Relaxed structures from a DFT study of 1,3-dimethylimidazol-2-ylidene adsorbed on bare Co(0001)

They can include metastable forms and reference structures, such as a clean host or a free molecule. Learned potentials proposed many of the starting structures, and made any amorphous part.

A slab (C5Co64H8N2, net moment 115.3 μB), relaxed in r2SCAN+rVV10 with the first 32 atoms held:
79
Lattice="9.8533 0 0 -4.9267 8.5332 0 0 0 27" pbc="T T F"
Co 0 1.422 5
Co 2.463 1.422 5
Co 4.927 1.422 5
Co 7.39 1.422 5
Co -1.232 3.555 5
Co 1.232 3.555 5
Co 3.695 3.555 5
Co 6.158 3.555 5
Co -2.463 5.689 5
Co 0 5.689 5
Co 2.463 5.689 5
Co 4.927 5.689 5
Co -3.695 7.822 5
Co -1.232 7.822 5
Co 1.232 7.822 5
Co 3.695 7.822 5
Co 1.232 0.711 7.001
Co 3.695 0.711 7.001
Co 6.158 0.711 7.001
Co 8.622 0.711 7.001
Co 0 2.844 7.001
Co 2.463 2.844 7.001
Co 4.927 2.844 7.001
Co 7.39 2.844 7.001
Co -1.232 4.978 7.001
Co 1.232 4.978 7.001
Co 3.695 4.978 7.001
Co 6.158 4.978 7.001
Co -2.463 7.111 7.001
Co 0 7.111 7.001
Co 2.463 7.111 7.001
Co 4.927 7.111 7.001
Co -1.274 3.569 9.042
Co -2.515 5.719 9.042
Co -0.043 5.715 9.045
Co -0.02 1.431 9.107
Co 2.397 1.431 9.107
Co 4.876 1.446 9.059
Co 7.352 1.441 9.056
Co 1.19 3.58 9.051
Co 3.65 3.574 9.055
Co 6.111 3.574 9.061
Co 2.423 5.713 9.057
Co 4.883 5.718 9.05
Co -1.274 7.848 9.058
Co 1.188 7.848 9.06
Co 3.646 7.843 9.057
Co -3.738 7.874 9.108
Co -1.27 4.995 10.944
Co 3.658 0.734 10.993
Co 6.123 0.731 10.988
Co 8.585 0.722 10.993
Co -0.039 2.875 10.973
Co 2.431 2.864 10.983
Co 4.884 2.861 10.995
Co 7.347 2.861 10.975
Co 1.201 5.006 10.965
Co 3.659 4.998 10.986
Co 6.114 4.99 10.967
Co -2.491 7.121 10.977
Co -0.028 7.129 10.974
Co 2.425 7.13 10.99
Co 4.88 7.132 10.983
Co 1.191 0.729 11.348
H -0.657 2.826 13.106
H -1.898 7.147 13.09
C 1.188 0.723 13.312
H 0.924 3.621 13.373
H -3.488 6.361 13.356
C 0.171 2.966 13.819
C -2.727 7.008 13.803
N 0.737 1.691 14.18
N -3.283 8.284 14.174
H -0.239 3.438 14.712
H -2.319 6.526 14.691
C 1.482 0.108 15.492
C 0.913 1.331 15.496
H 0.623 1.974 16.307
H -3.146 7.996 16.299

A slab (C5Co64H8N2, net moment 115.2 μB), relaxed in r2SCAN+rVV10 with the first 32 atoms held:
79
Lattice="9.8533 0 0 -4.9267 8.5332 0 0 0 27" pbc="T T F"
Co 0 1.422 5
Co 2.463 1.422 5
Co 4.927 1.422 5
Co 7.39 1.422 5
Co -1.232 3.555 5
Co 1.232 3.555 5
Co 3.695 3.555 5
Co 6.158 3.555 5
Co -2.463 5.689 5
Co 0 5.689 5
Co 2.463 5.689 5
Co 4.927 5.689 5
Co -3.695 7.822 5
Co -1.232 7.822 5
Co 1.232 7.822 5
Co 3.695 7.822 5
Co 1.232 0.711 7.001
Co 3.695 0.711 7.001
Co 6.158 0.711 7.001
Co 8.622 0.711 7.001
Co 0 2.844 7.001
Co 2.463 2.844 7.001
Co 4.927 2.844 7.001
Co 7.39 2.844 7.001
Co -1.232 4.978 7.001
Co 1.232 4.978 7.001
Co 3.695 4.978 7.001
Co 6.158 4.978 7.001
Co -2.463 7.111 7.001
Co 0 7.111 7.001
Co 2.463 7.111 7.001
Co 4.927 7.111 7.001
Co 7.363 1.442 9.037
Co -1.27 3.577 9.035
Co 1.202 3.586 9.039
Co 6.107 3.573 9.044
Co -2.507 5.718 9.037
Co 4.888 5.723 9.039
Co -1.264 7.854 9.043
Co -0.017 1.43 9.093
Co 2.417 1.442 9.09
Co 4.889 1.442 9.058
Co 3.651 3.583 9.059
Co -0.047 5.71 9.055
Co 2.418 5.736 9.089
Co 1.208 7.83 9.086
Co 3.633 7.831 9.117
Co -3.737 7.873 9.098
Co 7.345 2.887 10.939
Co 6.141 4.975 10.941
Co 3.651 0.729 10.994
Co 6.117 0.718 10.963
Co 8.571 0.796 10.99
Co -0.016 2.914 10.95
Co 2.424 2.858 10.997
Co 4.88 2.858 10.988
Co -1.263 4.997 10.972
Co 1.196 5.004 10.985
Co 3.648 4.998 10.966
Co -2.443 7.12 10.954
Co -0.028 7.125 10.983
Co 4.943 7.079 10.99
Co 1.201 0.731 11.237
Co 2.399 7.114 11.29
C 0.001 0.047 12.644
N 8.572 0.619 12.97
N 4.79 7.18 12.968
C 3.392 6.867 13.117
C 2.679 8.095 13.121
H -0.56 2.465 13.606
H -3.107 6.896 13.618
H 7.53 2.273 13.714
H 5.702 5.462 13.733
H 3.133 5.983 13.684
H 1.785 8.309 13.691
C 8.491 1.774 13.864
C 5.747 6.545 13.873
H 8.597 1.45 14.905
H 5.512 6.807 14.91

A slab (C5Co64H8N2, net moment 115.2 μB), relaxed in r2SCAN+rVV10 with the first 32 atoms held:
79
Lattice="9.8533 0 0 -4.9267 8.5332 0 0 0 27" pbc="T T F"
Co 0 1.422 5
Co 2.463 1.422 5
Co 4.927 1.422 5
Co 7.39 1.422 5
Co -1.232 3.555 5
Co 1.232 3.555 5
Co 3.695 3.555 5
Co 6.158 3.555 5
Co -2.463 5.689 5
Co 0 5.689 5
Co 2.463 5.689 5
Co 4.927 5.689 5
Co -3.695 7.822 5
Co -1.232 7.822 5
Co 1.232 7.822 5
Co 3.695 7.822 5
Co 1.232 0.711 7.001
Co 3.695 0.711 7.001
Co 6.158 0.711 7.001
Co 8.622 0.711 7.001
Co 0 2.844 7.001
Co 2.463 2.844 7.001
Co 4.927 2.844 7.001
Co 7.39 2.844 7.001
Co -1.232 4.978 7.001
Co 1.232 4.978 7.001
Co 3.695 4.978 7.001
Co 6.158 4.978 7.001
Co -2.463 7.111 7.001
Co 0 7.111 7.001
Co 2.463 7.111 7.001
Co 4.927 7.111 7.001
Co 7.345 1.456 9.047
Co 4.886 5.709 9.047
Co 1.184 7.848 9.039
Co 3.652 7.847 9.037
Co -0.021 1.435 9.067
Co 2.42 1.44 9.105
Co 4.862 1.436 9.069
Co -1.279 3.58 9.056
Co 1.187 3.581 9.052
Co 3.651 3.58 9.051
Co 6.118 3.581 9.056
Co -2.506 5.725 9.072
Co -0.049 5.711 9.051
Co 2.418 5.713 9.057
Co -3.722 7.846 9.115
Co -1.293 7.847 9.119
Co 8.567 0.733 10.949
Co 6.137 0.732 10.952
Co -0.048 2.876 10.967
Co 2.425 2.908 10.981
Co 4.899 2.877 10.968
Co 7.351 2.874 10.996
Co -1.275 5.003 10.988
Co 1.194 4.996 10.982
Co 3.659 4.995 10.982
Co 6.128 5.003 10.989
Co -0.001 7.101 10.958
Co 2.427 7.13 10.963
Co 4.853 7.099 10.955
Co 1.162 0.748 11.086
Co 3.688 0.751 11.088
Co -2.5 7.103 11.168
C -2.508 8.314 12.661
N 1.285 0.473 13.208
N 3.549 0.48 13.207
H -0.122 7.333 13.277
H 4.964 7.319 13.259
H 5.57 0.333 13.759
H 9.115 0.31 13.753
C -4.75 8.252 13.811
C -0.268 8.27 13.821
C 1.743 1.588 13.936
C 3.082 1.594 13.934
H 1.044 2.291 14.359
H 3.775 2.303 14.357
H -4.507 8.013 14.852
H -0.512 8.041 14.864

A slab (C5Co64H8N2, net moment 103.2 μB), relaxed in rev-vdW-DF2 with the first 32 atoms held:
79
Lattice="9.8918 0 0 -4.9459 8.5665 0 0 0 27.1053" pbc="T T F"
Co 0 1.428 5.019
Co 2.473 1.428 5.019
Co 4.946 1.428 5.019
Co 7.419 1.428 5.019
Co -1.237 3.569 5.019
Co 1.237 3.569 5.019
Co 3.709 3.569 5.019
Co 6.182 3.569 5.019
Co -2.473 5.711 5.019
Co 0 5.711 5.019
Co 2.473 5.711 5.019
Co 4.946 5.711 5.019
Co -3.709 7.853 5.019
Co -1.237 7.853 5.019
Co 1.237 7.853 5.019
Co 3.709 7.853 5.019
Co 1.237 0.714 7.028
Co 3.709 0.714 7.028
Co 6.182 0.714 7.028
Co 8.656 0.714 7.028
Co 0 2.855 7.028
Co 2.473 2.855 7.028
Co 4.946 2.855 7.028
Co 7.419 2.855 7.028
Co -1.237 4.997 7.028
Co 1.237 4.997 7.028
Co 3.709 4.997 7.028
Co 6.182 4.997 7.028
Co -2.473 7.139 7.028
Co 0 7.139 7.028
Co 2.473 7.139 7.028
Co 4.946 7.139 7.028
Co -2.47 5.707 9.049
Co 0.011 5.708 9.049
Co 0.032 1.406 9.102
Co 2.46 1.408 9.098
Co 4.952 1.422 9.069
Co 7.432 1.42 9.069
Co -1.23 3.555 9.052
Co 1.247 3.563 9.057
Co 3.717 3.561 9.067
Co 6.188 3.56 9.064
Co 2.485 5.707 9.063
Co 4.953 5.71 9.063
Co -1.225 7.85 9.061
Co 1.248 7.849 9.066
Co 3.718 7.848 9.067
Co -3.701 7.875 9.098
Co 3.721 0.715 11.014
Co 6.188 0.709 11.018
Co 8.654 0.703 11.017
Co -0.001 2.862 10.988
Co 2.485 2.853 11.003
Co 4.951 2.851 11.017
Co 7.417 2.852 11.002
Co -1.228 4.992 10.97
Co 1.248 5.004 10.987
Co 3.715 4.994 11.016
Co 6.184 4.982 10.989
Co -2.455 7.124 10.987
Co 0.018 7.133 10.997
Co 2.478 7.135 11.013
Co 4.941 7.134 11.004
Co 1.243 0.707 11.323
H -0.597 2.824 13.085
H -1.849 7.135 13.05
C 1.254 0.7 13.277
H 0.999 3.624 13.365
H -3.446 6.342 13.352
C 0.24 2.956 13.805
C -2.677 7.005 13.781
N -3.232 8.289 14.143
N 0.807 1.674 14.153
H -0.175 3.424 14.708
H -2.248 6.532 14.676
C 1.557 0.081 15.466
C 0.988 1.311 15.472
H 0.701 1.957 16.292
H -3.088 7.999 16.279

A slab (C5Co64H8N2, net moment 105.4 μB), relaxed in vdW-DF2 with the first 32 atoms held:
79
Lattice="10.2031 0 0 -5.1016 8.8362 0 0 0 27.9585" pbc="T T F"
Co 0 1.472 5.178
Co 2.55 1.472 5.178
Co 5.102 1.472 5.178
Co 7.652 1.472 5.178
Co -1.276 3.681 5.178
Co 1.276 3.681 5.178
Co 3.826 3.681 5.178
Co 6.377 3.681 5.178
Co -2.55 5.891 5.178
Co 0 5.891 5.178
Co 2.55 5.891 5.178
Co 5.102 5.891 5.178
Co -3.826 8.1 5.178
Co -1.276 8.1 5.178
Co 1.276 8.1 5.178
Co 3.826 8.1 5.178
Co 1.276 0.736 7.249
Co 3.826 0.736 7.249
Co 6.377 0.736 7.249
Co 8.928 0.736 7.249
Co 0 2.945 7.249
Co 2.55 2.945 7.249
Co 5.102 2.945 7.249
Co 7.652 2.945 7.249
Co -1.276 5.155 7.249
Co 1.276 5.155 7.249
Co 3.826 5.155 7.249
Co 6.377 5.155 7.249
Co -2.55 7.363 7.249
Co 0 7.363 7.249
Co 2.55 7.363 7.249
Co 5.102 7.363 7.249
Co -1.272 3.668 9.337
Co 1.288 3.675 9.338
Co -2.546 5.884 9.333
Co 0.01 5.887 9.342
Co 5.11 5.888 9.347
Co -1.26 8.098 9.346
Co 0.035 1.444 9.39
Co 2.532 1.447 9.396
Co 5.106 1.466 9.358
Co 7.666 1.465 9.357
Co 3.834 3.67 9.353
Co 6.382 3.671 9.358
Co 2.563 5.886 9.353
Co -3.82 8.128 9.383
Co 1.286 8.095 9.358
Co 3.832 8.095 9.352
Co 0.002 2.941 11.314
Co 2.557 2.934 11.348
Co 6.38 5.146 11.333
Co -1.27 5.151 11.325
Co 1.285 5.155 11.331
Co -2.537 7.361 11.315
Co 5.103 7.365 11.342
Co 3.827 0.733 11.369
Co 6.382 0.731 11.364
Co 8.933 0.727 11.366
Co 5.103 2.938 11.364
Co 7.657 2.939 11.353
Co 3.833 5.151 11.358
Co 0.01 7.357 11.35
Co 2.557 7.359 11.358
Co 1.273 0.729 11.861
H -0.428 3.054 13.723
H -2.221 7.228 13.728
C 1.233 0.714 13.886
H 1.236 3.643 13.948
H 6.332 6.594 13.937
C 0.42 3.087 14.41
C -3.074 7.17 14.408
N 0.848 1.727 14.759
N -3.538 8.518 14.758
H 0.108 3.593 15.323
H -2.755 6.669 15.322
C 1.382 0.047 16.088
C 0.937 1.328 16.089
H 0.681 1.984 16.9
H -3.515 8.208 16.899

The free adsorbate (C5H8N2), relaxed in rev-vdW-DF2:
15
C5H8N2
C 2.481 -0.276 -0.234
N 1.067 0.002 -0.069
C 0.558 1.24 0.297
C -0.794 1.091 0.344
N -1.044 -0.232 0.004
C -2.371 -0.813 -0.066
C 0.095 -0.943 -0.26
H 2.914 0.36 -1.02
H 3.024 -0.101 0.707
H 2.579 -1.327 -0.52
H 1.18 2.107 0.491
H -1.575 1.802 0.586
H -2.873 -0.755 0.91
H -2.985 -0.293 -0.816
H -2.257 -1.863 -0.355

The free adsorbate (C5H8N2), relaxed in vdW-DF2:
15
C5H8N2
C 2.506 -0.277 -0.237
N 1.075 -0.001 -0.068
C 0.557 1.247 0.301
C -0.795 1.098 0.347
N -1.051 -0.236 0.005
C -2.395 -0.819 -0.067
C 0.096 -0.95 -0.26
H 2.929 0.359 -1.017
H 3.041 -0.099 0.698
H 2.609 -1.32 -0.521
H 1.175 2.107 0.494
H -1.57 1.804 0.586
H -2.892 -0.753 0.903
H -2.998 -0.299 -0.814
H -2.287 -1.862 -0.35
